Relaxed structures from a DFT study of Si on Cu's site at the 1/2⟨110⟩ edge dislocation in Cu (Fm-3m)

They can include metastable forms and reference structures, such as a clean host or a free molecule. Learned potentials proposed many of the starting structures, and made any amorphous part.

The defect in the dipole's cell (Cu743Si), relaxed in PBEsol with the first 506 atoms held:
744
Lattice="39.2928 0 0 0.0652 24.6673 2.1821 0 0 8.7284" pbc="T T T"
Cu 5.089 1.185 0.643
Cu 7.713 1.241 0.63
Cu 12.999 1.242 0.629
Cu 15.63 1.194 0.639
Cu 10.354 1.254 0.627
Cu 18.799 7.198 0.646
Cu 23.487 0.863 0.704
Cu 20.872 0.974 0.684
Cu 18.251 1.096 0.66
Cu 4.413 7.314 0.707
Cu 16.393 7.328 0.745
Cu 6.801 7.376 0.841
Cu 14.007 7.36 0.882
Cu 9.194 7.347 0.952
Cu 11.606 7.337 0.968
Cu 11.69 3.262 1.247
Cu 1.09 3.043 1.344
Cu 19.637 3.057 1.338
Cu 3.714 3.163 1.313
Cu 6.355 3.248 1.277
Cu 14.358 3.248 1.267
Cu 17.007 3.177 1.303
Cu 9.016 3.266 1.251
Cu 25.071 9.005 1.345
Cu 27.552 8.967 1.328
Cu 30.038 8.955 1.322
Cu 32.524 8.962 1.328
Cu 35.009 8.998 1.342
Cu 27.433 2.8 1.384
Cu 22.25 2.94 1.364
Cu 24.846 2.852 1.379
Cu 22.6 9.085 1.366
Cu 37.483 9.075 1.36
Cu 0.648 9.191 1.385
Cu 20.147 9.207 1.397
Cu 3.089 9.328 1.43
Cu 17.708 9.346 1.448
Cu 22.742 15.31 1.433
Cu 5.526 9.432 1.498
Cu 15.269 9.433 1.52
Cu 20.303 15.45 1.482
Cu 5.437 15.64 1.531
Cu 15.375 15.643 1.532
Cu 17.848 15.568 1.511
Cu 7.921 15.679 1.546
Cu 12.893 15.679 1.548
Cu 10.399 9.442 1.607
Cu 12.832 9.444 1.587
Cu 7.966 9.455 1.571
Cu 10.407 15.689 1.554
Cu 10.356 5.27 1.825
Cu 13.034 5.269 1.841
Cu 4.961 5.233 1.935
Cu 15.742 5.24 1.909
Cu 7.671 5.276 1.856
Cu 21.044 5.02 2.031
Cu 38.989 5.01 2.039
Cu 2.3 5.124 2.001
Cu 18.425 5.138 1.986
Cu 28.745 4.833 2.072
Cu 31.298 4.831 2.073
Cu 23.625 4.925 2.056
Cu 26.189 4.862 2.068
Cu 33.853 4.858 2.071
Cu 36.414 4.918 2.061
Cu 23.883 11.112 2.106
Cu 26.346 11.054 2.075
Cu 21.429 11.22 2.137
Cu 24.061 17.325 2.143
Cu 1.818 11.341 2.164
Cu 18.982 11.357 2.171
Cu 4.266 11.46 2.203
Cu 6.72 11.522 2.248
Cu 16.533 11.468 2.212
Cu 21.652 17.459 2.234
Cu 24.803 23.457 2.235
Cu 22.181 23.559 2.213
Cu 19.561 23.681 2.189
Cu 3.9 23.779 2.171
Cu 16.947 23.789 2.17
Cu 6.506 23.856 2.16
Cu 9.114 23.892 2.158
Cu 11.727 23.894 2.159
Cu 14.338 23.862 2.16
Cu 9.175 11.532 2.286
Cu 11.625 11.528 2.291
Cu 14.078 11.518 2.26
Cu 19.193 17.585 2.266
Cu 6.636 17.729 2.274
Cu 14.188 17.732 2.275
Cu 16.699 17.677 2.273
Cu 9.154 17.755 2.276
Cu 11.671 17.755 2.277
Cu 3.779 1.138 2.835
Cu 6.399 1.22 2.817
Cu 14.316 1.224 2.814
Cu 16.941 1.15 2.831
Cu 9.031 1.251 2.81
Cu 11.678 1.251 2.809
Cu 24.998 6.94 2.784
Cu 27.512 6.899 2.781
Cu 30.03 6.886 2.78
Cu 32.547 6.896 2.782
Cu 35.064 6.934 2.784
Cu 22.495 7.017 2.787
Cu 37.572 7.008 2.784
Cu 0.765 7.115 2.794
Cu 20.02 7.13 2.805
Cu 3.209 7.248 2.841
Cu 25.143 13.148 2.826
Cu 24.791 0.82 2.893
Cu 22.18 0.915 2.877
Cu 19.562 1.036 2.854
Cu 17.591 7.269 2.869
Cu 22.69 13.235 2.871
Cu 20.244 13.369 2.907
Cu 3.01 13.484 2.937
Cu 17.794 13.494 2.938
Cu 5.608 7.36 2.953
Cu 15.2 7.36 2.996
Cu 5.47 13.57 2.965
Cu 7.936 13.607 2.993
Cu 10.403 13.612 3.007
Cu 12.869 13.604 2.997
Cu 15.334 13.572 2.97
Cu 20.692 19.578 3.042
Cu 18.099 19.684 3.009
Cu 5.306 19.753 2.991
Cu 7.864 19.8 2.985
Cu 10.417 19.815 2.985
Cu 12.971 19.803 2.987
Cu 15.529 19.76 2.993
Cu 12.81 7.347 3.118
Cu 7.995 7.365 3.088
Cu 23.334 19.458 3.099
Cu 10.399 7.336 3.155
Cu 7.683 3.263 3.444
Cu 10.353 3.264 3.428
Cu 13.026 3.259 3.437
Cu 20.946 2.996 3.534
Cu 2.4 3.104 3.512
Cu 18.324 3.12 3.504
Cu 5.032 3.214 3.477
Cu 15.685 3.222 3.467
Cu 23.833 9.04 3.537
Cu 26.311 8.982 3.518
Cu 28.795 8.958 3.506
Cu 31.281 8.956 3.506
Cu 33.767 8.975 3.517
Cu 36.248 9.031 3.533
Cu 26.14 2.821 3.565
Cu 23.549 2.892 3.555
Cu 21.371 9.142 3.562
Cu 38.715 9.129 3.553
Cu 1.87 9.259 3.587
Cu 18.926 9.278 3.602
Cu 4.307 9.389 3.643
Cu 23.96 15.253 3.582
Cu 21.523 15.38 3.643
Cu 14.05 9.445 3.74
Cu 16.489 9.4 3.664
Cu 6.747 9.452 3.719
Cu 19.077 15.513 3.68
Cu 4.199 15.605 3.705
Cu 16.613 15.611 3.704
Cu 6.678 15.664 3.721
Cu 9.164 15.687 3.733
Cu 11.65 15.686 3.735
Cu 14.135 15.665 3.723
Cu 22.108 21.536 3.732
Cu 19.487 21.659 3.703
Cu 6.545 21.821 3.673
Cu 14.296 21.827 3.674
Cu 16.885 21.76 3.683
Cu 9.128 21.856 3.671
Cu 11.711 21.858 3.672
Cu 9.183 9.448 3.778
Cu 11.615 9.441 3.786
Cu 9.018 5.274 4.016
Cu 11.693 5.269 4.009
Cu 17.093 5.196 4.133
Cu 6.315 5.265 4.074
Cu 14.385 5.262 4.051
Cu 24.909 4.889 4.246
Cu 35.132 4.884 4.25
Cu 22.338 4.968 4.228
Cu 37.699 4.961 4.234
Cu 0.993 5.065 4.204
Cu 19.741 5.077 4.194
Cu 3.622 5.183 4.154
Cu 27.579 11.041 4.244
Cu 27.468 4.844 4.253
Cu 30.021 4.828 4.255
Cu 32.575 4.841 4.255
Cu 25.114 11.077 4.273
Cu 22.654 11.16 4.304
Cu 20.205 11.288 4.336
Cu 5.203 23.822 4.347
Cu 15.642 23.831 4.346
Cu 7.809 23.879 4.34
Cu 10.42 23.897 4.341
Cu 13.033 23.882 4.341
Cu 3.041 11.406 4.365
Cu 17.758 11.419 4.373
Cu 5.492 11.499 4.407
Cu 15.305 11.501 4.418
Cu 22.862 17.388 4.38
Cu 20.428 17.526 4.438
Cu 23.492 23.503 4.407
Cu 20.87 23.62 4.383
Cu 18.253 23.739 4.361
Cu 7.948 11.531 4.452
Cu 10.4 11.53 4.475
Cu 12.851 11.526 4.461
Cu 17.949 17.636 4.453
Cu 5.379 17.704 4.455
Cu 7.895 17.745 4.457
Cu 12.93 17.747 4.459
Cu 15.445 17.709 4.456
Cu 10.413 17.758 4.459
Cu 20.872 0.974 5.048
Cu 18.251 1.096 5.024
Cu 5.089 1.185 5.007
Cu 7.713 1.241 4.994
Cu 12.999 1.242 4.993
Cu 15.63 1.194 5.003
Cu 10.354 1.254 4.991
Cu 26.254 6.915 4.964
Cu 28.771 6.889 4.962
Cu 31.288 6.888 4.963
Cu 33.806 6.911 4.966
Cu 23.744 6.974 4.967
Cu 36.32 6.966 4.966
Cu 21.253 7.069 4.975
Cu 38.819 7.058 4.969
Cu 1.993 7.179 4.992
Cu 18.799 7.198 5.011
Cu 23.916 13.183 5.031
Cu 23.487 0.863 5.068
Cu 4.413 7.314 5.071
Cu 16.393 7.328 5.109
Cu 21.467 13.3 5.072
Cu 19.02 13.436 5.105
Cu 4.239 13.533 5.133
Cu 16.565 13.54 5.136
Cu 6.801 7.376 5.206
Cu 14.007 7.36 5.246
Cu 6.703 13.594 5.162
Cu 9.17 13.612 5.185
Cu 11.636 13.61 5.187
Cu 14.101 13.593 5.167
Cu 22.005 19.517 5.248
Cu 19.391 19.634 5.205
Cu 16.812 19.727 5.182
Cu 6.586 19.781 5.169
Cu 9.141 19.811 5.166
Cu 11.694 19.812 5.167
Cu 14.249 19.785 5.171
Cu 9.194 7.347 5.316
Cu 11.606 7.337 5.332
Cu 6.355 3.248 5.641
Cu 14.358 3.248 5.632
Cu 9.016 3.266 5.615
Cu 11.69 3.262 5.612
Cu 27.433 2.8 5.749
Cu 22.25 2.94 5.728
Cu 24.846 2.852 5.743
Cu 1.09 3.043 5.708
Cu 19.637 3.057 5.702
Cu 3.714 3.163 5.677
Cu 17.007 3.177 5.668
Cu 25.071 9.005 5.709
Cu 27.552 8.967 5.693
Cu 30.038 8.955 5.686
Cu 32.524 8.962 5.692
Cu 35.009 8.998 5.707
Cu 22.6 9.085 5.73
Cu 37.483 9.075 5.724
Cu 0.648 9.191 5.75
Cu 20.147 9.207 5.761
Cu 3.089 9.328 5.794
Cu 17.708 9.346 5.812
Cu 22.742 15.31 5.798
Cu 20.303 15.45 5.846
Cu 5.526 9.432 5.862
Cu 15.269 9.433 5.884
Cu 7.966 9.455 5.936
Cu 5.437 15.64 5.896
Cu 15.375 15.643 5.896
Cu 17.848 15.568 5.875
Cu 7.921 15.679 5.91
Cu 10.407 15.689 5.918
Cu 12.893 15.679 5.912
Cu 23.424 21.477 5.933
Cu 20.795 21.598 5.898
Cu 18.184 21.713 5.874
Cu 5.251 21.791 5.859
Cu 7.837 21.843 5.854
Cu 13.003 21.847 5.855
Cu 15.589 21.798 5.86
Cu 10.42 21.861 5.854
Cu 10.399 9.442 5.971
Cu 12.832 9.444 5.951
Cu 7.671 5.276 6.22
Cu 10.356 5.27 6.189
Cu 13.034 5.268 6.205
Cu 18.425 5.138 6.35
Cu 4.961 5.233 6.299
Cu 15.742 5.24 6.273
Cu 28.745 4.833 6.436
Cu 31.298 4.831 6.437
Cu 23.625 4.925 6.421
Cu 26.189 4.862 6.432
Cu 33.853 4.858 6.435
Cu 36.414 4.918 6.425
Cu 21.044 5.02 6.395
Cu 38.989 5.01 6.403
Cu 2.3 5.124 6.365
Cu 26.346 11.054 6.439
Cu 23.883 11.112 6.471
Cu 21.429 11.22 6.501
Cu 1.818 11.341 6.528
Cu 18.982 11.357 6.535
Cu 24.061 17.325 6.507
Cu 3.9 23.779 6.536
Cu 16.947 23.789 6.534
Cu 6.506 23.856 6.524
Cu 9.114 23.892 6.523
Cu 11.727 23.894 6.523
Cu 14.338 23.862 6.525
Cu 4.266 11.46 6.567
Cu 6.72 11.522 6.612
Cu 9.175 11.532 6.65
Cu 14.078 11.518 6.624
Cu 16.533 11.468 6.577
Cu 21.652 17.459 6.599
Cu 19.193 17.585 6.631
Cu 6.636 17.729 6.638
Cu 14.188 17.732 6.639
Cu 16.699 17.677 6.637
Cu 9.154 17.755 6.641
Cu 11.671 17.755 6.642
Cu 24.803 23.457 6.599
Cu 22.181 23.559 6.577
Cu 19.561 23.681 6.553
Cu 11.625 11.528 6.655
Cu 24.998 6.94 7.148
Cu 27.512 6.899 7.145
Cu 30.03 6.886 7.144
Cu 32.547 6.896 7.146
Cu 35.064 6.934 7.148
Cu 37.572 7.008 7.148
Cu 22.18 0.915 7.241
Cu 19.562 1.036 7.218
Cu 3.779 1.138 7.199
Cu 6.399 1.22 7.181
Cu 14.316 1.224 7.178
Cu 16.941 1.15 7.195
Cu 9.031 1.251 7.173
Cu 11.678 1.251 7.173
Cu 22.495 7.017 7.151
Cu 0.765 7.115 7.157
Cu 20.02 7.13 7.168
Cu 3.209 7.248 7.204
Cu 17.591 7.269 7.233
Cu 25.143 13.148 7.19
Cu 22.69 13.235 7.235
Cu 24.791 0.82 7.256
Cu 5.608 7.36 7.316
Cu 20.244 13.369 7.271
Cu 3.01 13.484 7.302
Cu 17.794 13.494 7.303
Cu 5.47 13.57 7.33
Cu 15.334 13.572 7.334
Cu 7.864 19.8 7.349
Cu 10.417 19.815 7.349
Cu 15.2 7.36 7.36
Cu 7.936 13.607 7.357
Cu 10.403 13.612 7.371
Cu 12.869 13.604 7.362
Cu 20.692 19.578 7.406
Cu 18.099 19.684 7.374
Cu 5.306 19.753 7.355
Cu 12.971 19.803 7.351
Cu 15.529 19.76 7.357
Cu 10.399 7.336 7.519
Cu 12.809 7.347 7.482
Cu 7.995 7.365 7.452
Cu 23.334 19.458 7.463
Cu 5.032 3.214 7.841
Cu 15.685 3.222 7.83
Cu 7.683 3.263 7.808
Cu 10.353 3.264 7.792
Cu 13.026 3.259 7.801
Cu 26.14 2.821 7.929
Cu 23.549 2.892 7.919
Cu 20.946 2.996 7.898
Cu 2.4 3.104 7.875
Cu 18.324 3.12 7.868
Cu 23.833 9.04 7.901
Cu 26.311 8.982 7.882
Cu 28.795 8.958 7.869
Cu 31.281 8.956 7.869
Cu 33.767 8.975 7.881
Cu 36.248 9.031 7.896
Cu 21.371 9.142 7.926
Cu 38.715 9.129 7.917
Cu 23.96 15.253 7.947
Cu 1.87 9.259 7.951
Cu 18.926 9.278 7.965
Cu 4.307 9.389 8.007
Cu 16.489 9.4 8.028
Cu 21.523 15.379 8.007
Cu 19.077 15.513 8.045
Cu 6.545 21.821 8.037
Cu 14.296 21.827 8.038
Cu 16.885 21.76 8.048
Cu 9.128 21.856 8.036
Cu 11.711 21.858 8.036
Cu 9.183 9.448 8.142
Cu 14.05 9.445 8.104
Cu 6.747 9.452 8.083
Cu 4.199 15.605 8.07
Cu 16.613 15.611 8.069
Cu 6.678 15.664 8.086
Cu 9.164 15.687 8.098
Cu 11.65 15.686 8.099
Cu 14.135 15.665 8.088
Cu 22.108 21.536 8.097
Cu 19.487 21.659 8.067
Cu 11.615 9.441 8.15
Cu 6.315 5.265 8.438
Cu 9.018 5.274 8.38
Cu 11.693 5.269 8.373
Cu 14.385 5.262 8.414
Cu 3.622 5.183 8.518
Cu 17.093 5.196 8.497
Cu 27.468 4.844 8.616
Cu 30.021 4.828 8.618
Cu 32.575 4.841 8.619
Cu 24.909 4.889 8.609
Cu 35.132 4.884 8.613
Cu 22.338 4.968 8.592
Cu 37.699 4.961 8.597
Cu 0.993 5.065 8.568
Cu 19.741 5.077 8.558
Cu 27.579 11.041 8.608
Cu 25.114 11.077 8.637
Cu 22.654 11.16 8.668
Cu 20.205 11.288 8.699
Cu 3.041 11.406 8.729
Cu 17.758 11.419 8.737
Cu 22.862 17.388 8.744
Cu 20.87 23.62 8.748
Cu 18.253 23.739 8.725
Cu 5.203 23.822 8.711
Cu 15.642 23.831 8.711
Cu 7.809 23.879 8.705
Cu 10.42 23.897 8.706
Cu 13.033 23.882 8.706
Cu 5.492 11.499 8.771
Cu 7.948 11.531 8.816
Cu 10.4 11.53 8.839
Cu 12.851 11.526 8.825
Cu 15.305 11.501 8.782
Cu 20.428 17.526 8.803
Cu 17.949 17.636 8.818
Cu 5.379 17.704 8.82
Cu 7.895 17.745 8.822
Cu 12.93 17.747 8.823
Cu 15.445 17.709 8.821
Cu 10.413 17.758 8.824
Cu 23.492 23.503 8.771
Cu 26.254 6.915 9.328
Cu 28.771 6.889 9.326
Cu 31.288 6.888 9.327
Cu 33.806 6.911 9.329
Cu 23.744 6.974 9.331
Cu 36.32 6.966 9.33
Cu 21.253 7.069 9.338
Cu 38.819 7.058 9.332
Cu 1.993 7.179 9.356
Cu 23.916 13.183 9.396
Cu 21.467 13.3 9.436
Cu 19.02 13.436 9.47
Cu 4.239 13.533 9.498
Cu 16.565 13.54 9.501
Cu 6.703 13.594 9.527
Cu 9.17 13.612 9.549
Cu 14.101 13.593 9.532
Cu 16.812 19.727 9.546
Cu 6.586 19.781 9.534
Cu 9.141 19.811 9.531
Cu 11.694 19.812 9.532
Cu 14.249 19.785 9.536
Cu 11.636 13.61 9.552
Cu 22.005 19.517 9.613
Cu 19.391 19.634 9.57
Cu 18.184 21.713 10.239
Cu 5.251 21.791 10.224
Cu 7.837 21.843 10.218
Cu 13.003 21.847 10.22
Cu 15.589 21.798 10.224
Cu 10.42 21.861 10.219
Cu 23.424 21.477 10.297
Cu 20.795 21.598 10.263
Cu 26.093 0.788 0.716
Cu 28.702 0.756 0.72
Cu 31.318 0.752 0.718
Cu 33.926 0.784 0.716
Cu 36.53 0.852 0.707
Cu 39.143 0.96 0.689
Cu 2.469 1.082 0.665
Cu 30.017 2.783 1.386
Cu 32.599 2.798 1.387
Cu 35.184 2.846 1.383
Cu 37.775 2.929 1.368
Cu 25.181 15.215 1.363
Cu 34.926 15.213 1.361
Cu 37.372 15.284 1.429
Cu 0.514 15.435 1.481
Cu 2.967 15.559 1.512
Cu 28.851 17.303 1.914
Cu 31.265 17.299 1.909
Cu 26.45 17.279 2.009
Cu 33.687 17.326 2.01
Cu 28.813 11.034 2.053
Cu 31.279 11.034 2.052
Cu 33.744 11.049 2.072
Cu 36.208 11.102 2.102
Cu 38.664 11.205 2.131
Cu 36.085 17.283 2.129
Cu 38.476 17.444 2.235
Cu 32.711 23.4 2.249
Cu 35.338 23.446 2.237
Cu 37.958 23.545 2.217
Cu 1.285 23.667 2.193
Cu 1.635 17.575 2.269
Cu 4.126 17.671 2.273
Cu 27.426 23.407 2.25
Cu 30.064 23.4 2.255
Cu 27.599 13.118 2.781
Cu 30.051 13.115 2.763
Cu 32.503 13.12 2.78
Cu 34.956 13.142 2.823
Cu 30.012 0.747 2.9
Cu 27.397 0.767 2.901
Cu 32.623 0.763 2.9
Cu 35.227 0.812 2.895
Cu 37.833 0.9 2.88
Cu 1.158 1.021 2.858
Cu 37.408 13.221 2.869
Cu 0.563 13.353 2.904
Cu 0.139 19.565 3.046
Cu 2.734 19.675 3.011
Cu 36.796 19.432 3.106
Cu 26.033 19.383 3.179
Cu 28.723 19.374 3.23
Cu 31.373 19.37 3.236
Si 34.053 19.396 3.202
Cu 39.075 2.982 3.538
Cu 26.401 15.198 3.507
Cu 28.838 15.201 3.455
Cu 31.271 15.2 3.455
Cu 33.71 15.205 3.503
Cu 28.725 2.788 3.567
Cu 31.308 2.787 3.568
Cu 33.891 2.817 3.568
Cu 36.478 2.883 3.558
Cu 36.146 15.244 3.583
Cu 38.587 15.361 3.642
Cu 1.737 15.502 3.681
Cu 38.022 21.519 3.737
Cu 1.352 21.646 3.704
Cu 3.955 21.751 3.684
Cu 24.743 21.43 3.771
Cu 27.394 21.387 3.803
Cu 30.057 21.386 3.818
Cu 32.732 21.367 3.801
Cu 35.38 21.398 3.764
Cu 27.646 17.29 4.134
Cu 30.055 17.307 4.085
Cu 32.462 17.281 4.134
Cu 30.046 11.032 4.232
Cu 32.512 11.038 4.242
Cu 34.863 17.318 4.235
Cu 34.977 11.069 4.269
Cu 37.437 11.148 4.299
Cu 0.596 11.271 4.329
Cu 25.257 17.286 4.259
Cu 37.268 17.362 4.383
Cu 0.401 17.514 4.442
Cu 26.112 23.426 4.427
Cu 28.744 23.398 4.436
Cu 31.396 23.39 4.431
Cu 34.026 23.417 4.424
Cu 36.642 23.484 4.407
Cu 39.267 23.604 4.386
Cu 2.593 23.726 4.364
Cu 2.877 17.628 4.455
Cu 28.825 13.115 4.95
Cu 31.277 13.116 4.949
Cu 2.469 1.081 5.029
Cu 26.372 13.128 4.984
Cu 33.729 13.127 4.98
Cu 36.182 13.175 5.029
Cu 26.093 0.788 5.08
Cu 28.703 0.754 5.083
Cu 31.315 0.755 5.083
Cu 33.925 0.782 5.082
Cu 36.532 0.855 5.072
Cu 39.143 0.961 5.052
Cu 38.632 13.284 5.069
Cu 1.785 13.423 5.103
Cu 1.439 19.623 5.208
Cu 4.022 19.719 5.181
Cu 24.679 19.411 5.32
Cu 35.421 19.415 5.328
Cu 38.111 19.502 5.257
Cu 27.385 19.373 5.394
Cu 30.061 19.375 5.422
Cu 32.737 19.373 5.4
Cu 30.055 15.203 5.632
Cu 35.183 2.845 5.747
Cu 37.775 2.93 5.732
Cu 25.181 15.215 5.727
Cu 27.621 15.198 5.658
Cu 32.489 15.197 5.656
Cu 34.927 15.22 5.719
Cu 30.016 2.784 5.75
Cu 32.599 2.797 5.751
Cu 37.367 15.294 5.799
Cu 0.512 15.437 5.846
Cu 2.966 15.559 5.876
Cu 36.705 21.467 5.938
Cu 39.338 21.584 5.9
Cu 2.656 21.703 5.875
Cu 26.067 21.398 5.971
Cu 28.724 21.384 5.994
Cu 31.396 21.385 5.996
Cu 34.056 21.411 5.995
Cu 28.849 17.303 6.279
Cu 31.267 17.306 6.279
Cu 28.812 11.034 6.417
Cu 31.278 11.033 6.416
Cu 33.744 11.05 6.436
Cu 26.45 17.279 6.374
Cu 33.671 17.276 6.37
Cu 36.208 11.103 6.466
Cu 38.664 11.204 6.495
Cu 36.059 17.319 6.497
Cu 38.47 17.445 6.602
Cu 1.633 17.575 6.633
Cu 4.126 17.671 6.638
Cu 27.426 23.407 6.615
Cu 30.067 23.395 6.616
Cu 32.706 23.409 6.614
Cu 35.34 23.454 6.603
Cu 37.958 23.546 6.58
Cu 1.285 23.667 6.557
Cu 27.599 13.119 7.146
Cu 30.051 13.115 7.128
Cu 32.502 13.116 7.144
Cu 37.835 0.903 7.245
Cu 1.159 1.021 7.223
Cu 34.956 13.143 7.185
Cu 37.409 13.219 7.232
Cu 27.398 0.766 7.265
Cu 30.01 0.751 7.266
Cu 32.623 0.762 7.266
Cu 35.228 0.811 7.261
Cu 0.562 13.354 7.268
Cu 0.137 19.564 7.41
Cu 2.735 19.675 7.374
Cu 26.033 19.383 7.544
Cu 36.776 19.448 7.473
Cu 28.725 19.373 7.593
Cu 31.396 19.376 7.602
Cu 34.076 19.378 7.567
Cu 28.84 15.201 7.82
Cu 31.273 15.203 7.82
Cu 28.724 2.789 7.932
Cu 31.308 2.787 7.933
Cu 33.891 2.817 7.932
Cu 36.478 2.883 7.923
Cu 39.076 2.983 7.904
Cu 26.402 15.199 7.871
Cu 33.707 15.194 7.868
Cu 36.149 15.24 7.942
Cu 38.586 15.364 8.006
Cu 1.738 15.502 8.044
Cu 3.956 21.751 8.048
Cu 24.743 21.429 8.134
Cu 35.387 21.418 8.143
Cu 38.027 21.522 8.096
Cu 1.353 21.646 8.069
Cu 27.395 21.386 8.168
Cu 30.058 21.384 8.174
Cu 32.726 21.387 8.173
Cu 30.06 17.309 8.446
Cu 27.649 17.291 8.499
Cu 32.476 17.297 8.497
Cu 30.046 11.033 8.597
Cu 32.511 11.039 8.607
Cu 34.976 11.07 8.633
Cu 25.257 17.287 8.623
Cu 34.868 17.271 8.61
Cu 37.437 11.146 8.663
Cu 0.597 11.27 8.692
Cu 37.26 17.374 8.738
Cu 2.593 23.726 8.728
Cu 0.401 17.512 8.804
Cu 2.876 17.627 8.819
Cu 26.112 23.426 8.791
Cu 28.746 23.397 8.799
Cu 31.388 23.4 8.797
Cu 34.026 23.417 8.792
Cu 36.649 23.492 8.773
Cu 39.268 23.606 8.751
Cu 26.371 13.127 9.348
Cu 28.826 13.115 9.314
Cu 31.279 13.12 9.314
Cu 33.729 13.127 9.347
Cu 36.182 13.173 9.392
Cu 38.634 13.28 9.432
Cu 1.786 13.422 9.467
Cu 4.022 19.719 9.546
Cu 38.115 19.501 9.617
Cu 1.44 19.622 9.571
Cu 24.677 19.41 9.685
Cu 35.427 19.389 9.714
Cu 27.383 19.374 9.757
Cu 30.053 19.375 9.781
Cu 32.72 19.384 9.782
Cu 27.621 15.197 10.022
Cu 30.055 15.202 9.994
Cu 32.495 15.213 10.024
Cu 2.657 21.702 10.239
Cu 26.065 21.399 10.335
Cu 34.062 21.388 10.337
Cu 36.72 21.464 10.293
Cu 39.338 21.585 10.265
Cu 28.724 21.385 10.358
Cu 31.373 21.394 10.353
